Relaxed structures from a DFT study of Ir(cyclo[C(CHCH3)CHCHCHCH])(chd) adsorbed on Ir(111)

They can include metastable forms and reference structures, such as a clean host or a free molecule. Learned potentials proposed many of the starting structures, and made any amorphous part.

A slab (C13H16Ir151), relaxed in rev-vdW-DF2 with the first 100 atoms held:
180
Lattice="13.643 0 0 -6.8215 11.8152 0 0 0 30" pbc="T T F"
Ir 1.364 0.788 6
Ir 4.093 0.788 6
Ir 6.821 0.788 6
Ir 9.55 0.788 6
Ir 12.279 0.788 6
Ir 0 3.151 6
Ir 2.729 3.151 6
Ir 5.457 3.151 6
Ir 8.186 3.151 6
Ir 10.914 3.151 6
Ir -1.364 5.514 6
Ir 1.364 5.514 6
Ir 4.093 5.514 6
Ir 6.822 5.514 6
Ir 9.55 5.514 6
Ir -2.729 7.877 6
Ir 0 7.877 6
Ir 2.729 7.877 6
Ir 5.457 7.877 6
Ir 8.186 7.877 6
Ir -4.093 10.24 6
Ir -1.364 10.24 6
Ir 1.364 10.24 6
Ir 4.093 10.24 6
Ir 6.822 10.24 6
Ir 0 0 8.228
Ir 2.729 0 8.228
Ir 5.457 0 8.228
Ir 8.186 0 8.228
Ir 10.914 0 8.228
Ir -1.364 2.363 8.228
Ir 1.364 2.363 8.228
Ir 4.093 2.363 8.228
Ir 6.822 2.363 8.228
Ir 9.55 2.363 8.228
Ir -2.729 4.726 8.228
Ir 0 4.726 8.228
Ir 2.729 4.726 8.228
Ir 5.457 4.726 8.228
Ir 8.186 4.726 8.228
Ir -4.093 7.089 8.228
Ir -1.364 7.089 8.228
Ir 1.364 7.089 8.228
Ir 4.093 7.089 8.228
Ir 6.821 7.089 8.228
Ir -5.457 9.452 8.228
Ir -2.729 9.452 8.228
Ir 0 9.452 8.228
Ir 2.729 9.452 8.228
Ir 5.457 9.452 8.228
Ir 0 1.575 10.456
Ir 2.729 1.575 10.456
Ir 5.457 1.575 10.456
Ir 8.186 1.575 10.456
Ir 10.914 1.575 10.456
Ir -1.364 3.938 10.456
Ir 1.364 3.938 10.456
Ir 4.093 3.938 10.456
Ir 6.822 3.938 10.456
Ir 9.55 3.938 10.456
Ir -2.729 6.301 10.456
Ir 0 6.301 10.456
Ir 2.729 6.301 10.456
Ir 5.457 6.301 10.456
Ir 8.186 6.301 10.456
Ir -4.093 8.665 10.456
Ir -1.364 8.665 10.456
Ir 1.364 8.665 10.456
Ir 4.093 8.665 10.456
Ir 6.821 8.665 10.456
Ir -5.457 11.027 10.456
Ir -2.729 11.027 10.456
Ir 0 11.027 10.456
Ir 2.729 11.027 10.456
Ir 5.457 11.027 10.456
Ir 1.364 0.788 12.684
Ir 4.093 0.788 12.684
Ir 6.821 0.788 12.684
Ir 9.55 0.788 12.684
Ir 12.279 0.788 12.684
Ir 0 3.151 12.684
Ir 2.729 3.151 12.684
Ir 5.457 3.151 12.684
Ir 8.186 3.151 12.684
Ir 10.914 3.151 12.684
Ir -1.364 5.514 12.684
Ir 1.364 5.514 12.684
Ir 4.093 5.514 12.684
Ir 6.822 5.514 12.684
Ir 9.55 5.514 12.684
Ir -2.729 7.877 12.684
Ir 0 7.877 12.684
Ir 2.729 7.877 12.684
Ir 5.457 7.877 12.684
Ir 8.186 7.877 12.684
Ir -4.093 10.24 12.684
Ir -1.364 10.24 12.684
Ir 1.364 10.24 12.684
Ir 4.093 10.24 12.684
Ir 6.822 10.24 12.684
Ir 0.009 0.005 14.93
Ir 2.712 0.005 14.93
Ir 5.45 0.001 14.893
Ir 8.187 0 14.892
Ir -1.335 2.347 14.926
Ir 1.361 2.368 14.934
Ir 4.081 2.365 14.91
Ir 6.821 2.367 14.893
Ir 9.556 2.363 14.894
Ir -2.718 4.741 14.911
Ir 0.003 4.719 14.915
Ir 2.708 4.716 14.92
Ir 5.456 4.727 14.897
Ir 8.196 4.727 14.896
Ir -4.069 7.077 14.92
Ir -1.362 7.074 14.919
Ir 1.368 7.077 14.895
Ir 4.094 7.086 14.898
Ir 6.832 7.095 14.901
Ir -2.729 9.447 14.895
Ir 0.004 9.449 14.896
Ir -5.455 9.47 14.924
Ir 2.732 9.451 14.895
Ir 5.468 9.453 14.891
Ir 4.097 11.811 14.888
Ir -1.478 3.855 17.049
Ir 10.882 1.541 17.07
Ir 2.773 1.606 17.114
Ir 5.483 1.575 17.072
Ir 8.175 1.57 17.081
Ir 6.82 3.941 17.081
Ir 9.524 3.939 17.077
Ir 4.119 3.971 17.067
Ir 2.753 6.332 17.083
Ir 5.469 6.311 17.086
Ir 8.175 6.294 17.077
Ir 0.039 6.379 17.109
Ir -4.085 8.671 17.07
Ir -1.352 8.684 17.078
Ir 1.37 8.669 17.077
Ir 4.095 8.668 17.084
Ir 6.81 8.657 17.082
Ir -2.697 11.02 17.072
Ir 0.005 11.04 17.081
Ir 2.719 11.021 17.078
Ir 5.414 11 17.076
Ir -0.056 1.587 17.211
Ir -5.458 10.993 17.197
Ir 1.397 3.977 17.308
Ir -2.718 6.348 17.322
Ir -0.561 4.811 19.125
C 1.225 0.967 19.238
C 2.405 1.857 19.171
H 9.955 3.864 19.238
C 1.878 3.264 19.309
C -5.537 11.321 19.321
C 0.029 1.782 19.374
C -2.864 6.678 19.485
H -3.134 7.745 19.521
H 8.735 5.933 19.645
H 7.14 10.906 19.646
H 3.298 1.577 19.742
H -3.402 11.044 19.734
H 12.769 1.335 19.802
H 2.552 3.979 19.794
C 0.483 3.157 19.867
C -1.541 6.484 20.148
H -4.425 9.632 20.071
C -4.387 10.73 20.118
C 10.115 4.363 20.24
C 9.708 5.826 20.157
H -0.885 7.355 20.233
C -2.105 4.209 20.682
H 9.452 3.796 20.918
H 0.446 3.197 20.975
C -1.33 5.359 21.022
H -1.843 3.258 21.155
H 9.577 6.214 21.189
H -4.458 11.032 21.18
H -0.553 5.355 21.79

A slab (C13H16Ir151), relaxed in rev-vdW-DF2 with the first 100 atoms held:
180
Lattice="13.643 0 0 -6.8215 11.8152 0 0 0 30" pbc="T T F"
Ir 1.364 0.788 6
Ir 4.093 0.788 6
Ir 6.821 0.788 6
Ir 9.55 0.788 6
Ir 12.279 0.788 6
Ir 0 3.151 6
Ir 2.729 3.151 6
Ir 5.457 3.151 6
Ir 8.186 3.151 6
Ir 10.914 3.151 6
Ir -1.364 5.514 6
Ir 1.364 5.514 6
Ir 4.093 5.514 6
Ir 6.822 5.514 6
Ir 9.55 5.514 6
Ir -2.729 7.877 6
Ir 0 7.877 6
Ir 2.729 7.877 6
Ir 5.457 7.877 6
Ir 8.186 7.877 6
Ir -4.093 10.24 6
Ir -1.364 10.24 6
Ir 1.364 10.24 6
Ir 4.093 10.24 6
Ir 6.822 10.24 6
Ir 0 0 8.228
Ir 2.729 0 8.228
Ir 5.457 0 8.228
Ir 8.186 0 8.228
Ir 10.914 0 8.228
Ir -1.364 2.363 8.228
Ir 1.364 2.363 8.228
Ir 4.093 2.363 8.228
Ir 6.822 2.363 8.228
Ir 9.55 2.363 8.228
Ir -2.729 4.726 8.228
Ir 0 4.726 8.228
Ir 2.729 4.726 8.228
Ir 5.457 4.726 8.228
Ir 8.186 4.726 8.228
Ir -4.093 7.089 8.228
Ir -1.364 7.089 8.228
Ir 1.364 7.089 8.228
Ir 4.093 7.089 8.228
Ir 6.821 7.089 8.228
Ir -5.457 9.452 8.228
Ir -2.729 9.452 8.228
Ir 0 9.452 8.228
Ir 2.729 9.452 8.228
Ir 5.457 9.452 8.228
Ir 0 1.575 10.456
Ir 2.729 1.575 10.456
Ir 5.457 1.575 10.456
Ir 8.186 1.575 10.456
Ir 10.914 1.575 10.456
Ir -1.364 3.938 10.456
Ir 1.364 3.938 10.456
Ir 4.093 3.938 10.456
Ir 6.822 3.938 10.456
Ir 9.55 3.938 10.456
Ir -2.729 6.301 10.456
Ir 0 6.301 10.456
Ir 2.729 6.301 10.456
Ir 5.457 6.301 10.456
Ir 8.186 6.301 10.456
Ir -4.093 8.665 10.456
Ir -1.364 8.665 10.456
Ir 1.364 8.665 10.456
Ir 4.093 8.665 10.456
Ir 6.821 8.665 10.456
Ir -5.457 11.027 10.456
Ir -2.729 11.027 10.456
Ir 0 11.027 10.456
Ir 2.729 11.027 10.456
Ir 5.457 11.027 10.456
Ir 1.364 0.788 12.684
Ir 4.093 0.788 12.684
Ir 6.821 0.788 12.684
Ir 9.55 0.788 12.684
Ir 12.279 0.788 12.684
Ir 0 3.151 12.684
Ir 2.729 3.151 12.684
Ir 5.457 3.151 12.684
Ir 8.186 3.151 12.684
Ir 10.914 3.151 12.684
Ir -1.364 5.514 12.684
Ir 1.364 5.514 12.684
Ir 4.093 5.514 12.684
Ir 6.822 5.514 12.684
Ir 9.55 5.514 12.684
Ir -2.729 7.877 12.684
Ir 0 7.877 12.684
Ir 2.729 7.877 12.684
Ir 5.457 7.877 12.684
Ir 8.186 7.877 12.684
Ir -4.093 10.24 12.684
Ir -1.364 10.24 12.684
Ir 1.364 10.24 12.684
Ir 4.093 10.24 12.684
Ir 6.822 10.24 12.684
Ir 1.365 2.357 14.895
Ir 4.097 2.353 14.897
Ir 6.825 2.355 14.895
Ir 9.553 2.357 14.897
Ir 12.279 2.357 14.893
Ir -2.726 4.725 14.895
Ir 0.005 4.725 14.895
Ir 2.729 4.726 14.9
Ir 5.456 4.727 14.901
Ir 8.185 4.724 14.895
Ir -4.093 7.087 14.894
Ir -1.357 7.092 14.896
Ir 1.373 7.098 14.909
Ir 4.096 7.109 14.918
Ir 6.811 7.088 14.895
Ir 8.17 9.444 14.919
Ir -2.724 9.452 14.898
Ir 0.015 9.46 14.931
Ir 2.736 9.454 14.935
Ir 5.443 9.453 14.925
Ir -4.096 11.808 14.905
Ir -1.344 11.803 14.925
Ir 1.365 11.805 14.93
Ir 4.071 11.796 14.921
Ir 6.812 11.806 14.908
Ir 0.008 1.593 17.084
Ir 2.729 1.58 17.083
Ir 5.456 1.59 17.081
Ir 8.184 1.625 17.075
Ir 10.927 1.607 17.076
Ir -1.364 3.945 17.081
Ir 1.363 3.926 17.083
Ir 4.093 3.923 17.084
Ir 6.82 3.938 17.087
Ir 9.552 3.949 17.083
Ir -2.727 6.293 17.082
Ir -0.012 6.278 17.078
Ir 2.736 6.256 17.072
Ir 5.466 6.276 17.082
Ir 8.185 6.298 17.072
Ir -1.393 8.639 17.076
Ir 1.367 8.608 17.115
Ir 6.855 8.635 17.113
Ir -4.087 8.659 17.085
Ir -5.445 11.034 17.087
Ir -2.735 11.025 17.08
Ir 5.465 11.104 17.119
Ir -0.032 11.045 17.192
Ir 2.771 11.076 17.171
Ir 4.091 8.599 17.308
C 1.76 8.823 19.174
C 1.543 10.284 19.221
C 3.25 8.614 19.309
Ir 5.864 9.846 19.258
C 0.241 10.937 19.328
C 2.842 10.95 19.311
H -4.533 8.664 19.521
H -4.47 10.967 19.643
H 9.702 0.141 19.741
H 7.163 0.165 19.66
H -1.031 9.191 19.698
H 3.55 7.698 19.832
H 1.089 8.179 19.753
C 3.812 9.906 19.837
H -1.795 10.759 20.022
C -0.847 10.206 20.093
H 7.097 7.39 20.248
H 0.269 0.364 20.265
C -5.047 9.02 20.441
C 7.196 8.457 20.47
C -5.046 10.555 20.49
C 7.189 11.107 20.462
H 3.803 9.936 20.942
H -0.574 10.117 21.161
H -4.479 8.587 21.286
C 6.205 9.055 21.291
C 6.196 10.493 21.289
H -4.555 10.925 21.41
H 5.4 8.484 21.758
H 5.409 11.061 21.787
